Relaxed point defects in LiAlSiTe4 (I-4)

Each is one defect in a periodic cell, named by the atoms that it adds and removes. Nearby atoms may have rearranged, and its site needn't be the most stable one. Unless it was free, the lattice is the bulk crystal's, which may come from another functional.

One Te vacancy (Al8Li8Si8Te31, charge +2), loosely relaxed in r2SCAN+rVV10:
55
Lattice="-12.8503 0 0 0 -12.8503 0 -6.4251 -6.4251 10.6569" pbc="T T T"
Al -9.645 -3.202 0.01
Al -3.279 -9.684 0.074
Al -3.187 -3.234 0.065
Li -6.331 -0.14 0.12
Li -12.745 -6.518 0.176
Te -8.071 -8.114 1.171
Te -4.841 -11.184 1.503
Te -11.196 -4.693 1.5
Te -4.775 -4.723 1.511
Te -8.052 -1.745 1.469
Te -1.593 -1.711 1.508
Te -1.787 -8.057 1.58
Si -6.529 -9.628 2.539
Si -6.449 -3.251 2.694
Si -12.804 -3.191 2.727
Si -13.451 -9.256 3.36
Te -8.107 -11.208 3.732
Te -14.268 -11.522 3.767
Te -5.041 -8.043 3.814
Te -5.006 -14.43 3.916
Te -11.351 -8.114 3.929
Te -7.968 -4.881 3.885
Te -11.291 -14.42 3.955
Te -14.28 -4.813 3.959
Li -3.247 -9.724 5.066
Al -6.555 -12.751 5.216
Li -9.553 -16.061 5.346
Al -6.465 -6.45 5.321
Li -3.257 -3.228 5.285
Al -12.747 -6.364 5.396
Al -12.728 -12.916 5.523
Li -9.602 -9.69 5.491
Te -4.928 -11.209 6.614
Te -14.425 -8.01 6.582
Te -4.813 -4.966 6.713
Te -8.003 -14.286 6.764
Te -11.147 -4.902 6.824
Te -14.585 -14.342 6.89
Te -7.974 -7.936 6.855
Te -11.27 -11.325 6.968
Si -16.285 -12.718 7.929
Si -16.069 -6.525 7.856
Si -9.592 -12.857 8.091
Si -9.561 -6.41 8.079
Te -17.623 -14.526 9.079
Te -14.489 -17.945 9.197
Te -14.668 -11.23 9.159
Te -17.552 -8.069 9.183
Te -11.078 -8.058 9.243
Te -8.076 -17.593 9.306
Te -11.131 -14.475 9.266
Te -8.068 -11.305 9.363
Al -15.246 -15.519 9.529
Li -12.795 -12.727 10.615
Li -6.435 -6.538 10.615

One Te vacancy (Al8Li8Si8Te31, charge -2), relaxed in r2SCAN+rVV10:
55
Lattice="-12.8503 0 0 0 -12.8503 0 -6.4251 -6.4251 10.6569" pbc="T T T"
Al -9.973 -10.186 0.04
Al -3.17 -3.183 0.011
Al -3.254 -9.621 0.056
Li -12.862 -6.557 0.074
Li -6.533 -6.454 0.132
Li -12.135 -12.014 0.542
Te -8.205 -8.377 1.25
Te -1.493 -1.658 1.321
Te -4.868 -11.182 1.442
Te -11.21 -4.69 1.418
Te -7.988 -1.677 1.419
Te -1.675 -8.199 1.539
Te -4.772 -4.672 1.467
Si -12.808 -9.98 2.396
Si -6.564 -9.676 2.586
Si -12.816 -3.166 2.627
Si -6.401 -3.173 2.683
Te -11.39 -8.195 3.749
Te -11.354 -14.323 3.826
Te -5.039 -8.037 3.772
Te -7.94 -4.822 3.834
Te -8.018 -11.272 3.923
Te -14.257 -4.783 3.923
Te -4.935 -14.419 3.965
Te -14.465 -11.282 3.975
Li -3.321 -9.62 5.226
Al -12.759 -6.548 5.232
Li -9.646 -16.008 5.263
Al -12.937 -12.824 5.332
Al -6.434 -6.423 5.285
Li -16.011 -16.048 5.374
Al -6.474 -12.809 5.388
Li -9.669 -9.574 5.368
Te -14.48 -7.981 6.634
Te -11.165 -5.002 6.706
Te -4.8 -4.955 6.702
Te -8.033 -14.372 6.818
Te -14.456 -14.318 6.841
Te -11.258 -11.367 6.766
Te -4.863 -11.287 6.805
Te -7.945 -7.939 6.797
Si -15.964 -6.417 7.94
Si -9.688 -12.881 8.03
Si -16.118 -12.828 8.048
Si -9.541 -6.418 8.03
Te -14.474 -17.583 8.99
Te -14.575 -11.173 9.218
Te -11.095 -8.053 9.179
Te -17.521 -14.498 9.285
Te -11.21 -14.475 9.257
Te -8.158 -11.298 9.266
Te -8.101 -17.667 9.357
Te -17.536 -7.778 9.415
Li -12.871 -6.376 10.502
Al -16.07 -9.57 10.645

One Te vacancy (Al8Li8Si8Te31, charge +1, atomic moments summing to 0.5 μB), relaxed in r2SCAN+rVV10:
55
Lattice="-12.8503 0 0 0 -12.8503 0 -6.4251 -6.4251 10.6569" pbc="T T T"
Li -12.711 -12.894 0.156
Al -3.186 -9.601 0.172
Al -3.125 -3.298 0.161
Li -12.774 -6.571 0.266
Te -8.099 -8.034 1.129
Te -7.999 -1.76 1.362
Te -4.907 -11.112 1.466
Te -11.158 -4.703 1.469
Te -4.738 -4.773 1.617
Te -1.522 -1.742 1.555
Te -1.796 -7.998 1.703
Si -6.616 -9.559 2.533
Si -6.46 -3.253 2.678
Si -12.708 -3.201 2.767
Te -13.842 -11.498 3.512
Te -8.169 -11.199 3.697
Si -13.588 -8.994 3.816
Te -5.037 -14.407 3.889
Te -5.088 -8.127 3.918
Te -11.267 -7.992 3.871
Te -7.989 -4.861 3.896
Te -11.151 -14.502 4.025
Li -3.604 -10.668 4.004
Te -14.159 -4.789 4.049
Al -6.579 -12.712 5.193
Li -3.286 -3.258 5.219
Al -6.468 -6.41 5.345
Al -12.659 -12.908 5.445
Li -9.657 -9.616 5.441
Al -12.632 -6.402 5.454
Li -9.578 -16.183 5.582
Te -14.544 -8.05 6.252
Te -4.814 -11.167 6.422
Te -14.558 -14.35 6.828
Te -7.968 -14.259 6.781
Te -8.03 -7.879 6.848
Te -4.865 -4.909 6.756
Te -11.236 -11.325 6.956
Te -11.29 -4.92 7.121
Si -16.241 -12.675 7.835
Si -16.138 -6.54 7.867
Si -9.555 -12.826 8.109
Si -9.568 -6.426 8.205
Te -17.579 -14.41 9.057
Te -14.643 -11.163 9.07
Te -17.672 -8.125 9.144
Te -11.069 -14.446 9.303
Te -8.06 -17.64 9.436
Al -15.186 -15.423 9.429
Te -8.008 -11.298 9.38
Te -11.039 -8.13 9.35
Te -15.032 -17.967 9.696
Li -12.771 -12.665 10.592
Al -16.098 -9.616 10.595
Li -12.777 -6.454 10.562

One Te vacancy (Al8Li8Si8Te31, charge -1, atomic moments summing to 0.5 μB), relaxed in r2SCAN+rVV10:
55
Lattice="-12.8503 0 0 0 -12.8503 0 -6.4251 -6.4251 10.6569" pbc="T T T"
Al -3.257 -3.295 0.009
Al -3.097 -9.554 0.101
Al -10.241 -9.763 0.292
Li -12.843 -12.683 0.573
Te -4.805 -11.077 1.446
Te -8.228 -8.252 1.353
Te -11.247 -4.782 1.38
Te -4.859 -4.802 1.438
Te -8.017 -1.745 1.373
Te -1.424 -8.089 1.491
Te -1.654 -1.844 1.496
Si -12.24 -9.513 2.304
Si -6.542 -9.636 2.607
Si -6.461 -3.258 2.646
Si -12.833 -3.318 2.679
Te -13.887 -11.278 3.431
Te -11.268 -14.542 3.82
Te -8.02 -11.281 3.836
Te -5.016 -8.053 3.847
Te -4.965 -14.481 3.864
Te -7.985 -4.867 3.857
Te -11.196 -7.871 4.042
Te -14.306 -4.881 3.991
Li -2.965 -9.714 4.91
Al -12.783 -12.879 5.178
Li -16.036 -16.05 5.33
Al -6.451 -12.832 5.273
Al -6.447 -6.412 5.316
Li -9.578 -9.601 5.405
Li -9.658 -3.287 5.405
Al -12.804 -6.434 5.491
Te -4.726 -11.293 6.537
Te -14.404 -14.306 6.695
Te -11.257 -11.374 6.704
Te -4.849 -4.909 6.734
Te -8.024 -14.341 6.751
Te -14.534 -7.922 6.815
Te -7.982 -7.885 6.839
Te -11.292 -4.88 7.012
Si -16.069 -12.813 7.916
Si -9.652 -12.845 7.974
Si -16.158 -6.412 8.067
Si -9.592 -6.408 8.119
Te -8.149 -11.187 9.131
Te -17.599 -14.433 9.153
Te -14.601 -11.178 9.173
Te -11.085 -14.45 9.289
Te -11.137 -8.056 9.264
Te -8.054 -17.686 9.406
Te -14.859 -17.617 9.443
Te -17.702 -7.932 9.387
Li -6.46 -12.821 10.517
Li -12.869 -19.193 10.6
Li -12.994 -12.901 10.642
Al -16.131 -9.621 10.632

One Li vacancy (Al8Li7Si8Te32, charge -1), relaxed in r2SCAN+rVV10:
55
Lattice="-12.8503 0 0 0 -12.8503 0 -6.4251 -6.4251 10.6569" pbc="T T T"
Al -9.672 -9.676 0.02
Li -12.835 -6.424 0.012
Li -6.415 -6.425 0.001
Al -3.185 -3.18 0.019
Te -11.401 -11.174 1.263
Te -1.453 -1.681 1.262
Te -4.813 -11.124 1.444
Te -8.071 -8.142 1.437
Te -1.649 -8.105 1.45
Te -11.184 -4.732 1.449
Te -8.024 -1.721 1.431
Te -4.774 -4.71 1.451
Si -12.848 -9.636 2.611
Si -12.844 -3.207 2.609
Si -6.451 -9.642 2.659
Si -6.409 -3.213 2.66
Te -11.348 -14.45 3.872
Te -4.906 -14.438 3.882
Te -7.956 -11.275 3.872
Te -14.348 -11.243 3.87
Te -11.353 -8.035 3.883
Te -4.952 -8.035 3.899
Te -14.337 -4.808 3.878
Te -7.915 -4.826 3.891
Al -6.431 -12.85 5.326
Al -12.851 -12.848 5.295
Li -16.05 -9.639 5.324
Li -9.625 -9.629 5.334
Al -12.848 -6.425 5.326
Li -16.05 -3.22 5.333
Li -9.644 -3.217 5.324
Al -6.427 -6.419 5.356
Te -8.005 -14.38 6.776
Te -14.448 -14.332 6.759
Te -11.244 -11.367 6.752
Te -4.845 -11.324 6.772
Te -14.464 -7.917 6.768
Te -8.019 -7.922 6.785
Te -11.24 -4.936 6.777
Te -4.818 -4.919 6.776
Si -9.636 -12.871 7.988
Si -16.068 -12.831 7.988
Si -16.069 -6.425 8.037
Si -9.634 -6.426 8.044
Te -14.542 -17.629 9.208
Te -17.552 -14.461 9.21
Te -11.13 -14.499 9.209
Te -8.153 -11.252 9.218
Te -14.572 -11.209 9.21
Te -11.163 -8.086 9.193
Te -8.105 -17.831 9.401
Te -17.604 -7.885 9.373
Al -9.6 -16.09 10.639
Al -16.098 -9.6 10.628
Li -12.834 -6.426 10.645

One Al vacancy (Al7Li8Si8Te32, charge -3), relaxed in r2SCAN+rVV10:
55
Lattice="-12.8503 0 0 0 -12.8503 0 -6.4251 -6.4251 10.6569" pbc="T T T"
Li -6.411 -12.837 0.003
Al -9.681 -9.652 0.004
Li -12.832 -6.433 -0.001
Al -9.633 -3.236 0.002
Al -3.176 -3.215 0.01
Li -12.856 -12.85 0.114
Te -8.006 -8.152 1.389
Te -1.61 -8.094 1.384
Te -11.232 -4.74 1.385
Te -4.859 -4.701 1.396
Te -11.253 -11.106 1.488
Te -4.759 -11.128 1.452
Te -1.601 -1.761 1.491
Te -8.072 -1.688 1.462
Si -12.966 -9.652 2.741
Si -6.42 -9.654 2.656
Si -6.438 -3.192 2.663
Si -12.76 -3.22 2.752
Te -11.353 -7.983 3.837
Te -14.37 -4.891 3.848
Te -4.91 -14.475 3.908
Te -7.936 -11.237 3.896
Te -4.929 -8.027 3.894
Te -7.94 -4.825 3.887
Te -11.603 -14.462 4.129
Te -14.135 -11.261 4.11
Li -9.669 -15.952 5.248
Al -6.421 -12.849 5.345
Li -3.184 -9.755 5.254
Al -12.855 -6.438 5.306
Al -6.428 -6.417 5.327
Li -15.919 -16.027 5.414
Li -9.721 -9.645 5.394
Te -14.44 -14.098 6.546
Te -11.237 -11.549 6.514
Te -11.241 -4.916 6.745
Te -7.981 -14.357 6.792
Te -4.885 -11.331 6.811
Te -14.466 -7.95 6.755
Te -8.01 -7.927 6.774
Te -4.813 -4.914 6.752
Si -16.075 -12.951 7.909
Si -9.651 -12.74 7.889
Si -16.045 -6.422 7.988
Si -9.659 -6.432 7.986
Te -11.112 -14.448 9.14
Te -14.555 -17.621 9.189
Te -14.626 -11.261 9.185
Te -11.14 -8.074 9.203
Te -8.164 -17.695 9.255
Te -17.605 -14.48 9.264
Te -8.116 -11.252 9.272
Te -17.553 -7.998 9.26
Li -12.848 -12.856 10.541
Al -9.646 -16 10.637

One Al vacancy (Al7Li8Si8Te32, charge -2, atomic moments summing to 0.6 μB), loosely relaxed in r2SCAN+rVV10:
55
Lattice="-12.8503 0 0 0 -12.8503 0 -6.4251 -6.4251 10.6569" pbc="T T T"
Li -6.408 -12.841 0.001
Li -12.838 -6.401 0.003
Al -9.648 -3.23 0.005
Al -3.19 -3.221 0.005
Li -12.855 -12.847 0.094
Te -8.007 -8.157 1.398
Te -1.585 -8.134 1.4
Te -4.848 -4.707 1.413
Te -11.236 -11.118 1.479
Te -4.759 -11.133 1.459
Te -11.26 -4.674 1.464
Te -8.07 -1.699 1.457
Te -1.635 -1.726 1.486
Si -6.414 -9.648 2.665
Si -6.435 -3.2 2.67
Si -12.9 -9.65 2.755
Si -12.847 -3.176 2.799
Te -4.909 -14.47 3.903
Te -7.941 -11.239 3.886
Te -11.332 -7.974 3.867
Te -4.921 -8.019 3.89
Te -14.392 -4.889 3.877
Te -7.935 -4.833 3.887
Te -11.554 -14.408 4.148
Te -14.144 -11.285 4.088
Li -3.186 -9.739 5.24
Li -9.658 -15.991 5.269
Al -6.424 -12.846 5.323
Al -12.858 -6.437 5.325
Al -6.425 -6.421 5.327
Li -15.966 -16.044 5.413
Li -9.705 -9.657 5.396
Te -11.289 -11.567 6.484
Te -14.406 -14.175 6.566
Te -7.969 -14.375 6.773
Te -4.887 -11.316 6.782
Te -14.47 -7.951 6.754
Te -8.011 -7.927 6.771
Te -11.245 -4.921 6.754
Te -4.828 -4.92 6.767
Si -16.039 -12.872 7.877
Si -9.663 -12.808 7.86
Si -16.053 -6.423 7.987
Si -9.655 -6.437 7.985
Te -11.126 -14.466 9.144
Te -8.158 -17.693 9.24
Te -14.561 -17.629 9.195
Te -17.547 -14.431 9.218
Te -8.158 -11.258 9.217
Te -14.589 -11.232 9.192
Te -11.148 -8.088 9.187
Te -17.559 -8.005 9.251
Al -9.641 -16.017 10.636
Li -12.843 -12.861 10.565
Al -16.099 -16.065 10.655

One Si vacancy (Al8Li8Si7Te32, charge -4), relaxed in r2SCAN+rVV10:
55
Lattice="-12.8503 0 0 0 -12.8503 0 -6.4251 -6.4251 10.6569" pbc="T T T"
Al -9.629 -9.847 0.071
Al -3.184 -9.389 0.066
Li -0.184 -6.537 0.088
Li -12.662 -12.727 0.156
Te -4.843 -11.068 1.323
Te -7.989 -8.172 1.341
Te -11.277 -4.732 1.39
Te -1.572 -1.745 1.371
Te -4.762 -4.742 1.49
Te -8.086 -1.703 1.469
Te -11.107 -11.133 1.565
Te -1.713 -8.088 1.557
Si -6.417 -9.629 2.64
Si -12.852 -3.229 2.682
Si -6.428 -3.216 2.661
Te -14.473 -11.452 3.744
Te -4.91 -14.403 3.837
Te -11.366 -7.92 3.812
Te -7.947 -4.87 3.85
Te -7.924 -11.205 3.926
Te -11.406 -14.483 3.965
Te -4.925 -8.068 3.953
Te -14.302 -4.789 4
Al -13.093 -12.846 5.236
Li -15.918 -9.818 5.221
Li -9.75 -9.447 5.21
Al -6.407 -12.813 5.322
Al -6.448 -6.453 5.334
Al -12.631 -6.415 5.293
Li -9.648 -3.247 5.349
Li -16.046 -16.007 5.359
Te -11.282 -11.365 6.563
Te -14.424 -7.902 6.628
Te -8.014 -14.334 6.734
Te -4.837 -4.934 6.74
Te -4.819 -11.371 6.816
Te -8.044 -7.899 6.818
Te -14.446 -14.397 6.91
Te -11.237 -4.858 6.922
Si -9.709 -12.81 7.891
Si -16.02 -6.465 7.921
Si -16.095 -12.908 8.075
Si -9.6 -6.357 8.089
Te -14.523 -17.676 9.083
Te -11.186 -14.446 9.087
Te -8.167 -11.239 9.142
Te -14.574 -11.214 9.234
Te -17.566 -8.029 9.184
Te -11.131 -8.044 9.246
Te -8.141 -17.641 9.394
Te -17.537 -14.485 9.389
Li -12.891 -19.26 10.636
Li -12.799 -12.847 10.628
Al -9.618 -9.672 10.644
Al -16.106 -9.626 10.651

One Si vacancy (Al8Li8Si7Te32, charge -3, atomic moments summing to 0.5 μB), relaxed in r2SCAN+rVV10:
55
Lattice="-12.8503 0 0 0 -12.8503 0 -6.4251 -6.4251 10.6569" pbc="T T T"
Al -9.642 -9.797 0.103
Al -3.13 -9.464 0.122
Li -0.144 -6.547 0.1
Li -12.688 -12.706 0.185
Te -4.835 -11.082 1.362
Te -7.99 -8.15 1.379
Te -11.266 -4.716 1.384
Te -1.583 -1.74 1.371
Te -4.779 -4.733 1.467
Te -8.074 -1.699 1.469
Te -11.109 -11.11 1.629
Te -1.724 -8.039 1.64
Si -6.415 -9.624 2.661
Si -12.856 -3.225 2.665
Si -6.421 -3.207 2.657
Te -14.444 -11.403 3.718
Te -11.401 -7.944 3.664
Te -4.908 -14.41 3.841
Te -11.406 -14.479 3.941
Te -7.911 -11.211 3.935
Te -7.928 -4.841 3.87
Te -4.932 -8.059 3.972
Te -14.335 -4.781 3.968
Al -13.066 -12.827 5.214
Li -15.922 -9.8 5.222
Li -9.797 -9.491 5.168
Al -12.728 -6.477 5.223
Al -6.397 -12.821 5.329
Al -6.447 -6.441 5.349
Li -9.65 -3.232 5.337
Li -16.048 -15.998 5.366
Te -11.286 -11.381 6.604
Te -8.009 -14.345 6.731
Te -14.432 -7.926 6.675
Te -4.804 -11.368 6.806
Te -8.08 -7.904 6.783
Te -11.262 -4.922 6.806
Te -4.823 -4.931 6.751
Te -14.429 -14.385 6.886
Si -9.687 -12.83 7.903
Si -16.014 -6.441 7.949
Si -16.082 -12.904 8.06
Si -9.63 -6.368 8.062
Te -14.525 -17.655 9.137
Te -11.116 -14.481 9.15
Te -8.158 -11.256 9.159
Te -14.575 -11.226 9.241
Te -17.569 -8.003 9.202
Te -11.14 -8.04 9.243
Te -8.135 -17.649 9.345
Te -17.539 -14.493 9.356
Li -12.794 -12.862 10.618
Al -9.62 -9.67 10.635
Al -16.096 -9.615 10.646
Li -12.884 -19.261 10.652

One interstitial Te atom (Al8Li8Si8Te33, charge -2), loosely relaxed in r2SCAN+rVV10:
57
Lattice="-12.8503 0 0 0 -12.8503 0 -6.4251 -6.4251 10.6569" pbc="T T T"
Al -9.602 -9.684 0.031
Al -3.296 -3.374 0.041
Li -12.841 -12.66 0.12
Al -3.329 -9.239 0.105
Li -0.305 -6.351 0.086
Al -9.683 -3.041 0.057
Li -6.483 -12.776 0.162
Te -0.457 -9.176 0.592
Te -11.311 -4.687 1.374
Te -1.646 -1.767 1.388
Te -4.804 -10.909 1.526
Te -8.059 -8.112 1.472
Te -2.638 -7.097 1.459
Te -10.697 -11.523 1.608
Te -4.698 -4.981 1.572
Te -8.357 -1.396 1.585
Si -6.534 -3.093 2.43
Si -12.404 -9.975 2.71
Si -12.885 -3.214 2.676
Si -6.478 -9.543 2.815
Te -4.973 -14.365 3.808
Te -14.261 -11.295 3.777
Te -11.297 -8.024 3.895
Te -8.036 -4.712 3.872
Te -11.371 -14.513 3.967
Te -7.874 -11.206 4.095
Te -14.366 -4.707 4.052
Te -5.12 -7.948 4.192
Li -3.187 -9.65 5.149
Li -3.373 -15.936 5.344
Al -12.873 -12.881 5.313
Al -12.94 -6.517 5.29
Al -6.297 -12.83 5.408
Li -9.598 -9.558 5.424
Al -6.659 -6.231 5.44
Li -9.656 -16.104 5.49
Te -11.267 -11.332 6.65
Te -14.59 -7.934 6.728
Te -14.485 -14.289 6.764
Te -7.965 -14.33 6.804
Te -4.717 -11.252 6.804
Te -11.378 -5.059 6.756
Te -8.104 -7.859 6.904
Te -4.945 -4.797 6.859
Si -9.665 -12.825 7.912
Si -16.155 -6.367 7.978
Si -15.898 -12.674 8.065
Si -9.897 -6.564 8.117
Te -11.25 -14.512 8.899
Te -8.178 -11.116 9.017
Te -14.549 -17.63 9.113
Te -17.667 -7.973 9.198
Te -17.403 -14.235 9.34
Te -8.529 -17.785 9.425
Te -14.443 -11.037 9.352
Te -11.382 -8.207 9.374
Li -12.773 -12.907 10.612

One interstitial Al atom (Al9Li8Si8Te32, charge +3), relaxed in r2SCAN+rVV10:
57
Lattice="-12.8503 0 0 0 -12.8503 0 -6.4251 -6.4251 10.6569" pbc="T T T"
Al -9.597 -9.61 0.048
Li -6.373 -12.857 0.084
Li -12.887 -12.838 0.089
Al -9.693 -3.236 0.059
Te -1.588 -8.046 1.235
Te -4.83 -4.808 1.243
Te -4.706 -11.09 1.427
Te -1.718 -1.759 1.426
Te -11.293 -11.043 1.468
Te -8.008 -8.065 1.483
Te -11.27 -4.782 1.495
Te -7.972 -1.807 1.458
Si -6.367 -9.616 2.573
Si -12.917 -3.233 2.582
Al -3.211 -6.435 2.666
Si -6.407 -3.268 2.746
Si -12.866 -9.579 2.75
Te -4.857 -14.478 3.835
Te -14.421 -11.222 3.83
Te -11.452 -14.516 3.859
Te -7.829 -11.188 3.853
Te -11.389 -7.925 3.898
Te -7.88 -4.926 3.895
Te -4.83 -8.053 4.092
Te -14.444 -4.816 4.089
Li -9.618 -9.6 5.247
Li -9.653 -3.259 5.247
Al -6.4 -12.891 5.273
Al -12.882 -12.808 5.271
Li -16.159 -15.951 5.529
Li -15.942 -9.757 5.537
Al -12.859 -6.497 5.499
Al -6.41 -6.356 5.493
Te -8.035 -14.388 6.659
Te -11.252 -11.309 6.657
Te -14.402 -14.307 6.78
Te -4.869 -11.387 6.775
Te -8.012 -7.951 6.789
Te -11.26 -4.903 6.799
Te -14.456 -7.952 6.921
Te -4.81 -4.899 6.913
Si -9.643 -12.848 7.838
Si -16.068 -12.849 7.992
Si -9.634 -6.429 7.992
Si -16.065 -6.426 8.14
Te -11.163 -14.448 9.068
Te -8.117 -11.248 9.06
Te -8.11 -17.655 9.186
Te -17.529 -14.515 9.197
Te -14.617 -11.202 9.222
Te -11.163 -8.044 9.193
Te -14.526 -17.673 9.319
Te -17.609 -8.035 9.315
Li -6.304 -12.742 10.448
Al -9.702 -16.048 10.483
Li -12.955 -12.956 10.456
Al -9.574 -9.654 10.487

One interstitial Al atom (Al9Li8Si8Te32, charge +2, atomic moments summing to 0.4 μB), relaxed in r2SCAN+rVV10:
57
Lattice="-12.8503 0 0 0 -12.8503 0 -6.4251 -6.4251 10.6569" pbc="T T T"
Li -0.036 -12.844 0.038
Al -9.638 -9.581 0.011
Li -6.369 -0.016 0.026
Te -1.651 -8.042 1.276
Te -4.778 -4.813 1.276
Te -11.363 -11 1.394
Te -7.912 -1.849 1.379
Te -4.777 -11.148 1.459
Te -8.062 -8.125 1.511
Te -11.209 -4.727 1.501
Te -1.644 -1.706 1.461
Si -6.52 -9.76 2.648
Si -12.755 -3.096 2.645
Si -12.904 -9.551 2.733
Si -6.379 -3.297 2.722
Al -3.215 -6.431 2.85
Te -11.247 -14.289 3.8
Te -8.038 -11.413 3.803
Te -4.879 -14.5 3.865
Te -14.408 -11.202 3.87
Te -11.402 -7.941 3.912
Te -7.881 -4.908 3.901
Te -4.935 -8.128 4.018
Te -14.338 -4.731 4.012
Li -9.612 -9.641 5.243
Li -9.655 -3.204 5.247
Al -6.467 -12.927 5.275
Al -12.816 -12.777 5.272
Al -6.397 -6.396 5.443
Li -16.127 -16.017 5.478
Li -15.978 -9.684 5.498
Al -12.875 -6.445 5.458
Te -14.389 -14.32 6.704
Te -4.877 -11.388 6.698
Te -11.244 -11.292 6.745
Te -8.031 -14.412 6.759
Te -8.013 -7.951 6.775
Te -11.25 -4.896 6.789
Te -14.437 -7.929 6.905
Te -4.832 -4.912 6.885
Si -16.06 -12.852 7.908
Si -9.64 -12.848 7.913
Si -9.634 -6.43 7.983
Si -16.068 -6.42 8.104
Te -11.19 -14.444 9.121
Te -8.087 -11.25 9.113
Te -14.588 -11.232 9.148
Te -8.152 -17.653 9.219
Te -17.536 -14.473 9.151
Te -11.12 -8.064 9.21
Te -14.558 -17.663 9.315
Te -17.582 -8.046 9.294
Li -12.972 -12.955 10.546
Li -19.154 -12.746 10.54
Al -9.763 -16.073 10.556
Al -9.514 -9.632 10.559
Al -16.069 -9.691 10.655

One interstitial Si atom (Al8Li8Si9Te32, charge +4), relaxed in r2SCAN+rVV10:
57
Lattice="-12.8503 0 0 0 -12.8503 0 -6.4251 -6.4251 10.6569" pbc="T T T"
Al -9.608 -9.597 0.038
Al -9.688 -3.247 0.047
Li -6.351 -12.841 0.055
Li -0.07 -12.849 0.058
Te -1.634 -8.006 1.26
Te -4.778 -4.85 1.279
Te -4.699 -11.095 1.434
Te -11.347 -11.025 1.426
Te -7.916 -1.836 1.414
Te -1.727 -1.757 1.432
Te -8.025 -8.056 1.486
Te -11.254 -4.786 1.502
Si -6.384 -9.624 2.533
Si -12.906 -3.224 2.547
Si -3.206 -6.438 2.669
Si -12.865 -9.592 2.791
Si -6.406 -3.254 2.794
Te -4.838 -14.459 3.836
Te -14.439 -11.236 3.825
Te -11.478 -14.554 3.898
Te -7.811 -11.145 3.889
Te -11.384 -7.92 3.89
Te -7.879 -4.939 3.884
Te -4.785 -8.013 4.059
Te -14.478 -4.868 4.061
Al -6.389 -12.885 5.283
Al -12.9 -12.805 5.283
Li -9.632 -9.576 5.277
Li -9.646 -3.287 5.259
Li -16.176 -15.962 5.522
Li -15.913 -9.753 5.545
Al -12.864 -6.544 5.522
Al -6.392 -6.321 5.505
Te -8.041 -14.386 6.639
Te -11.266 -11.306 6.655
Te -14.421 -14.316 6.778
Te -4.859 -11.373 6.774
Te -7.983 -7.942 6.791
Te -11.274 -4.919 6.8
Te -4.803 -4.885 6.942
Te -14.454 -7.971 6.966
Si -9.65 -12.847 7.82
Si -16.075 -12.85 8
Si -9.624 -6.43 7.993
Si -16.06 -6.422 8.16
Te -11.187 -14.447 9.031
Te -8.101 -11.253 9.021
Te -8.116 -17.621 9.177
Te -17.559 -14.512 9.196
Te -14.604 -11.216 9.227
Te -11.146 -8.062 9.191
Te -14.525 -17.656 9.327
Te -17.606 -8.032 9.328
Al -9.748 -16.036 10.462
Li -12.948 -12.978 10.463
Li -6.312 -12.712 10.454
Al -9.531 -9.667 10.468

One interstitial Si atom (Al8Li8Si9Te32, charge +2), relaxed in r2SCAN+rVV10:
57
Lattice="-12.8503 0 0 0 -12.8503 0 -6.4251 -6.4251 10.6569" pbc="T T T"
Te -7.858 -1.861 1.339
Te -4.829 -11.206 1.446
Te -11.422 -10.985 1.378
Te -8.103 -8.187 1.443
Te -1.747 -7.998 1.419
Te -4.688 -4.855 1.425
Te -11.168 -4.668 1.423
Te -1.589 -1.65 1.451
Si -6.618 -9.848 2.592
Si -12.653 -3.014 2.588
Si -6.369 -3.31 2.74
Si -12.921 -9.529 2.763
Si -3.213 -6.429 3.211
Te -11.172 -14.261 3.827
Te -8.11 -11.454 3.818
Te -4.903 -14.478 3.881
Te -14.39 -11.218 3.897
Te -11.35 -7.923 3.87
Te -7.94 -4.913 3.852
Te -5.14 -8.299 3.994
Te -14.137 -4.558 3.988
Al -6.494 -12.921 5.303
Al -12.793 -12.784 5.297
Li -9.615 -9.626 5.282
Li -9.64 -3.222 5.302
Li -16.065 -15.982 5.394
Li -16.047 -9.707 5.437
Al -6.487 -6.458 5.372
Al -12.794 -6.378 5.399
Te -14.392 -14.321 6.71
Te -4.88 -11.396 6.719
Te -14.447 -7.893 6.721
Te -4.808 -4.951 6.674
Te -8.038 -14.409 6.803
Te -11.232 -11.296 6.779
Te -8.021 -7.949 6.84
Te -11.232 -4.9 6.86
Si -16.062 -12.86 7.923
Si -9.643 -12.849 7.968
Si -16.066 -6.42 7.978
Si -9.627 -6.43 8.06
Te -17.584 -14.477 9.124
Te -14.547 -11.237 9.118
Te -14.595 -17.657 9.222
Te -11.21 -14.436 9.166
Te -8.074 -11.263 9.164
Te -17.546 -8.043 9.203
Te -8.155 -17.616 9.271
Te -11.105 -8.101 9.26
Al -9.791 -16.052 10.63
Al -16.124 -16.042 10.604
Li -12.942 -12.913 10.634
Li -19.186 -12.789 10.626
Al -16.012 -9.657 10.578
Al -9.486 -9.649 10.635
Li -12.819 -6.434 10.582
Li -6.427 -6.421 10.61
